Relaxed structures from a DFT study of the reaction H* + H* → H2(g) (recombinative desorption) at the two atoms of one dimer (Si-H and Si-H) on H-covered Ge(001)-2×1, with its top layer of Si

They can include metastable forms and reference structures, such as a clean host or a free molecule. Learned potentials proposed many of the starting structures, and made any amorphous part.

A slab (Ge96H48Si16), relaxed in r2SCAN+rVV10 with the first 64 atoms held:
160
Lattice="16.001 0 0 0 16.001 0 0 0 25" pbc="T T F"
H 2 0.829 6
H 6 0.829 6
H 10.001 0.829 6
H 14.001 0.829 6
H 2 3.171 6
H 6 3.171 6
H 10.001 3.171 6
H 14.001 3.171 6
H 2 4.829 6
H 6 4.829 6
H 10.001 4.829 6
H 14.001 4.829 6
H 2 7.171 6
H 6 7.171 6
H 10.001 7.171 6
H 14.001 7.171 6
H 2 8.83 6
H 6 8.83 6
H 10.001 8.83 6
H 14.001 8.83 6
H 2 11.172 6
H 6 11.172 6
H 10.001 11.172 6
H 14.001 11.172 6
H 2 12.83 6
H 6 12.83 6
H 10.001 12.83 6
H 14.001 12.83 6
H 2 15.172 6
H 6 15.172 6
H 10.001 15.172 6
H 14.001 15.172 6
Ge 2 2 7
Ge 6 2 7
Ge 10.001 2 7
Ge 14.001 2 7
Ge 2 6 7
Ge 6 6 7
Ge 10.001 6 7
Ge 14.001 6 7
Ge 2 10.001 7
Ge 6 10.001 7
Ge 10.001 10.001 7
Ge 14.001 10.001 7
Ge 2 14.001 7
Ge 6 14.001 7
Ge 10.001 14.001 7
Ge 14.001 14.001 7
Ge 0 2 8.414
Ge 4 2 8.414
Ge 8.001 2 8.414
Ge 12.001 2 8.414
Ge 0 6 8.414
Ge 4 6 8.414
Ge 8.001 6 8.414
Ge 12.001 6 8.414
Ge 0 10.001 8.414
Ge 4 10.001 8.414
Ge 8.001 10.001 8.414
Ge 12.001 10.001 8.414
Ge 0 14.001 8.414
Ge 4 14.001 8.414
Ge 8.001 14.001 8.414
Ge 12.001 14.001 8.414
Ge 4.037 0 9.822
Ge 7.963 0 9.822
Ge 12.037 0 9.822
Ge 15.964 0 9.822
Ge 4.037 4 9.822
Ge 7.963 4 9.822
Ge 12.037 4 9.822
Ge 15.964 4 9.822
Ge 4.037 8 9.822
Ge 7.963 8.001 9.822
Ge 12.037 8 9.822
Ge 15.964 8.001 9.822
Ge 4.037 12.001 9.822
Ge 7.963 12.001 9.822
Ge 12.037 12.001 9.822
Ge 15.964 12.001 9.822
Ge 2 0 11.136
Ge 10 0 11.136
Ge 2 4 11.136
Ge 10 4 11.136
Ge 2 8 11.136
Ge 10 8.001 11.136
Ge 2 12.001 11.136
Ge 10 12.001 11.136
Ge 6 0 11.332
Ge 14.001 0 11.332
Ge 6 4 11.332
Ge 14.001 4 11.332
Ge 6 8.001 11.332
Ge 14.001 8 11.332
Ge 6 12.001 11.332
Ge 14.001 12.001 11.332
Ge 2 2 12.495
Ge 10 2 12.495
Ge 2 6 12.495
Ge 10 6 12.495
Ge 2 10.001 12.494
Ge 10 10.001 12.495
Ge 2 14.001 12.495
Ge 10 14.001 12.495
Ge 6 2 12.797
Ge 14 2 12.797
Ge 6 6 12.797
Ge 14 6 12.797
Ge 6 10.001 12.797
Ge 14 10.001 12.797
Ge 6 14.001 12.797
Ge 14 14.001 12.797
Ge 0.134 2 14.078
Ge 3.865 2 14.078
Ge 8.135 2 14.078
Ge 11.866 2 14.078
Ge 0.134 6 14.078
Ge 3.865 6 14.078
Ge 8.135 6 14.078
Ge 11.866 6.001 14.078
Ge 0.134 10 14.078
Ge 3.865 10.001 14.078
Ge 8.135 10.001 14.078
Ge 11.866 10.001 14.078
Ge 0.134 14.001 14.078
Ge 3.865 14.001 14.078
Ge 8.135 14.001 14.078
Ge 11.866 14.001 14.078
Si 0.795 0 15.272
Si 3.204 0 15.273
Si 8.796 0 15.272
Si 11.205 0 15.273
Si 0.795 4 15.272
Si 3.204 4 15.273
Si 8.796 4 15.273
Si 11.205 4 15.272
Si 0.795 8 15.272
Si 3.204 8 15.272
Si 8.795 8 15.272
Si 11.205 8.001 15.272
Si 0.795 12 15.272
Si 3.205 12.001 15.272
Si 8.795 12.001 15.272
Si 11.204 12.001 15.273
H 0.296 -0.001 16.68
H 3.702 0.001 16.68
H 8.298 0 16.68
H 11.703 0 16.681
H 0.296 4 16.68
H 3.703 4.001 16.681
H 8.298 4 16.681
H 11.704 4.001 16.68
H 0.297 8 16.68
H 3.703 8.001 16.68
H 8.297 7.999 16.68
H 11.703 8.001 16.68
H 0.297 12 16.68
H 3.703 12.001 16.68
H 8.297 12.001 16.68
H 11.703 12.001 16.68

A slab (Ge96H46Si16), relaxed in r2SCAN+rVV10 with the first 64 atoms held:
158
Lattice="16.001 0 0 0 16.001 0 0 0 25" pbc="T T F"
H 2 0.829 6
H 6 0.829 6
H 10.001 0.829 6
H 14.001 0.829 6
H 2 3.171 6
H 6 3.171 6
H 10.001 3.171 6
H 14.001 3.171 6
H 2 4.829 6
H 6 4.829 6
H 10.001 4.829 6
H 14.001 4.829 6
H 2 7.171 6
H 6 7.171 6
H 10.001 7.171 6
H 14.001 7.171 6
H 2 8.83 6
H 6 8.83 6
H 10.001 8.83 6
H 14.001 8.83 6
H 2 11.172 6
H 6 11.172 6
H 10.001 11.172 6
H 14.001 11.172 6
H 2 12.83 6
H 6 12.83 6
H 10.001 12.83 6
H 14.001 12.83 6
H 2 15.172 6
H 6 15.172 6
H 10.001 15.172 6
H 14.001 15.172 6
Ge 2 2 7
Ge 6 2 7
Ge 10.001 2 7
Ge 14.001 2 7
Ge 2 6 7
Ge 6 6 7
Ge 10.001 6 7
Ge 14.001 6 7
Ge 2 10.001 7
Ge 6 10.001 7
Ge 10.001 10.001 7
Ge 14.001 10.001 7
Ge 2 14.001 7
Ge 6 14.001 7
Ge 10.001 14.001 7
Ge 14.001 14.001 7
Ge 0 2 8.414
Ge 4 2 8.414
Ge 8.001 2 8.414
Ge 12.001 2 8.414
Ge 0 6 8.414
Ge 4 6 8.414
Ge 8.001 6 8.414
Ge 12.001 6 8.414
Ge 0 10.001 8.414
Ge 4 10.001 8.414
Ge 8.001 10.001 8.414
Ge 12.001 10.001 8.414
Ge 0 14.001 8.414
Ge 4 14.001 8.414
Ge 8.001 14.001 8.414
Ge 12.001 14.001 8.414
Ge 4.039 0 9.823
Ge 7.966 0 9.822
Ge 12.039 0 9.821
Ge 15.966 0 9.821
Ge 4.034 4 9.822
Ge 7.958 3.996 9.814
Ge 12.036 3.999 9.819
Ge 15.959 4.002 9.825
Ge 4.04 8 9.825
Ge 7.979 8.001 9.831
Ge 12.038 8.001 9.83
Ge 15.961 8.001 9.825
Ge 4.034 12.001 9.822
Ge 7.959 12.005 9.813
Ge 12.036 12.002 9.819
Ge 15.959 12 9.825
Ge 2.001 0 11.135
Ge 10.003 0 11.135
Ge 1.997 4.001 11.135
Ge 9.992 3.99 11.118
Ge 2.001 8.001 11.136
Ge 1.997 12 11.135
Ge 9.992 12.01 11.119
Ge 10.01 8 11.168
Ge 6.004 0 11.332
Ge 14.004 0 11.328
Ge 6 3.994 11.328
Ge 13.995 4.006 11.338
Ge 6.011 8 11.335
Ge 14.001 8.001 11.345
Ge 6 12.007 11.328
Ge 13.995 11.996 11.339
Ge 2.001 2.001 12.493
Ge 10.005 2 12.485
Ge 2 6 12.494
Ge 10.029 5.975 12.503
Ge 2 10.001 12.494
Ge 10.029 10.024 12.504
Ge 2.001 14.001 12.493
Ge 10.006 14 12.485
Ge 6.004 1.999 12.801
Ge 14.003 1.999 12.793
Ge 5.995 5.995 12.796
Ge 13.992 6.003 12.817
Ge 5.995 10.005 12.795
Ge 13.992 9.999 12.818
Ge 6.004 14.002 12.8
Ge 14.003 14.002 12.794
Ge 0.135 2.001 14.076
Ge 3.866 2 14.077
Ge 8.145 1.995 14.073
Ge 11.87 1.999 14.069
Ge 8.122 5.942 14.098
Ge 0.136 6.002 14.078
Ge 3.863 5.999 14.08
Ge 11.864 6.028 14.125
Ge 0.136 10 14.079
Ge 3.864 10.002 14.079
Ge 11.864 9.973 14.127
Ge 8.12 10.06 14.098
Ge 0.136 14 14.076
Ge 3.867 14.001 14.077
Ge 8.145 14.007 14.072
Ge 11.87 14.002 14.07
Si 9.084 8.001 14.843
Si 0.796 0 15.27
Si 3.206 0 15.271
Si 8.805 0 15.268
Si 11.213 0 15.264
Si 0.794 4.001 15.271
Si 3.204 3.998 15.274
Si 8.831 3.965 15.295
Si 11.238 3.992 15.284
Si 0.799 8 15.274
Si 3.209 8.001 15.273
Si 0.797 12 15.272
Si 3.206 12.003 15.273
Si 8.828 12.036 15.295
Si 11.235 12.009 15.285
Si 11.29 8.001 15.444
H 0.299 0 16.678
H 3.705 0 16.679
H 8.301 -0.001 16.674
H 11.717 0.001 16.669
H 0.295 3.998 16.679
H 3.703 4 16.681
H 8.314 3.972 16.695
H 11.724 3.964 16.695
H 0.301 8 16.681
H 3.712 8.002 16.679
H 0.299 12.002 16.68
H 3.708 12.002 16.68
H 8.31 12.029 16.694
H 11.72 12.039 16.697

A slab (Ge96H46Si16), relaxed in r2SCAN+rVV10 with the first 64 atoms held:
158
Lattice="16.001 0 0 0 16.001 0 0 0 25" pbc="T T F"
H 2 0.829 6
H 6 0.829 6
H 10.001 0.829 6
H 14.001 0.829 6
H 2 3.171 6
H 6 3.171 6
H 10.001 3.171 6
H 14.001 3.171 6
H 2 4.829 6
H 6 4.829 6
H 10.001 4.829 6
H 14.001 4.829 6
H 2 7.171 6
H 6 7.171 6
H 10.001 7.171 6
H 14.001 7.171 6
H 2 8.83 6
H 6 8.83 6
H 10.001 8.83 6
H 14.001 8.83 6
H 2 11.172 6
H 6 11.172 6
H 10.001 11.172 6
H 14.001 11.172 6
H 2 12.83 6
H 6 12.83 6
H 10.001 12.83 6
H 14.001 12.83 6
H 2 15.172 6
H 6 15.172 6
H 10.001 15.172 6
H 14.001 15.172 6
Ge 2 2 7
Ge 6 2 7
Ge 10.001 2 7
Ge 14.001 2 7
Ge 2 6 7
Ge 6 6 7
Ge 10.001 6 7
Ge 14.001 6 7
Ge 2 10.001 7
Ge 6 10.001 7
Ge 10.001 10.001 7
Ge 14.001 10.001 7
Ge 2 14.001 7
Ge 6 14.001 7
Ge 10.001 14.001 7
Ge 14.001 14.001 7
Ge 0 2 8.414
Ge 4 2 8.414
Ge 8.001 2 8.414
Ge 12.001 2 8.414
Ge 0 6 8.414
Ge 4 6 8.414
Ge 8.001 6 8.414
Ge 12.001 6 8.414
Ge 0 10.001 8.414
Ge 4 10.001 8.414
Ge 8.001 10.001 8.414
Ge 12.001 10.001 8.414
Ge 0 14.001 8.414
Ge 4 14.001 8.414
Ge 8.001 14.001 8.414
Ge 12.001 14.001 8.414
Ge 4.035 0 9.821
Ge 7.961 0 9.821
Ge 12.035 0 9.822
Ge 15.963 0 9.823
Ge 4.042 4.001 9.825
Ge 7.965 3.999 9.821
Ge 12.044 3.996 9.814
Ge 15.969 4 9.822
Ge 4.039 8 9.825
Ge 7.96 8.001 9.829
Ge 12.025 8 9.83
Ge 15.963 8.001 9.825
Ge 4.042 11.999 9.825
Ge 7.965 12.002 9.82
Ge 12.044 12.004 9.814
Ge 15.969 12.001 9.822
Ge 1.999 0 11.137
Ge 9.998 0 11.135
Ge 2.003 4 11.137
Ge 10.01 3.99 11.12
Ge 2 8 11.138
Ge 2.003 12.001 11.137
Ge 10.01 12.012 11.12
Ge 9.99 8.001 11.16
Ge 5.996 0 11.329
Ge 13.998 0 11.332
Ge 6.005 4.005 11.34
Ge 14.003 3.994 11.328
Ge 5.998 8.001 11.344
Ge 13.993 8.001 11.332
Ge 6.005 11.996 11.34
Ge 14.003 12.007 11.327
Ge 1.999 2 12.496
Ge 9.996 2 12.487
Ge 2 6 12.496
Ge 9.972 5.979 12.5
Ge 2 10.001 12.496
Ge 9.971 10.023 12.499
Ge 1.999 14.001 12.496
Ge 9.996 14.002 12.487
Ge 5.997 1.999 12.795
Ge 13.998 1.999 12.801
Ge 6.006 6.003 12.818
Ge 14.009 5.996 12.793
Ge 6.006 9.998 12.818
Ge 14.009 10.005 12.792
Ge 5.997 14.002 12.796
Ge 13.998 14.002 12.8
Ge 0.133 1.999 14.079
Ge 3.864 2 14.08
Ge 8.13 1.999 14.072
Ge 11.857 1.994 14.074
Ge 11.882 5.943 14.093
Ge 0.136 5.998 14.081
Ge 3.862 6.001 14.082
Ge 8.136 6.031 14.122
Ge 0.136 10.002 14.081
Ge 3.862 10 14.082
Ge 8.136 9.97 14.122
Ge 11.881 10.057 14.091
Ge 0.133 14.002 14.079
Ge 3.864 14.001 14.08
Ge 8.131 14.002 14.072
Ge 11.858 14.007 14.074
Si 10.912 8 14.835
Si 0.794 0 15.274
Si 3.204 0 15.274
Si 8.788 0 15.267
Si 11.196 0 15.27
Si 0.793 3.998 15.276
Si 3.203 4 15.275
Si 8.765 3.995 15.281
Si 11.172 3.969 15.292
Si 0.79 8 15.275
Si 3.199 8.001 15.277
Si 0.792 12.003 15.275
Si 3.201 12.001 15.276
Si 8.766 12.005 15.282
Si 11.173 12.032 15.291
Si 8.706 8 15.448
H 0.295 -0.001 16.682
H 3.701 0.001 16.682
H 8.286 0 16.673
H 11.698 0 16.676
H 0.292 3.999 16.682
H 3.699 3.999 16.684
H 8.28 3.968 16.693
H 11.692 3.982 16.69
H 0.287 8 16.681
H 3.695 8.001 16.685
H 0.29 12.001 16.682
H 3.698 12.003 16.684
H 8.282 12.031 16.694
H 11.694 12.019 16.69
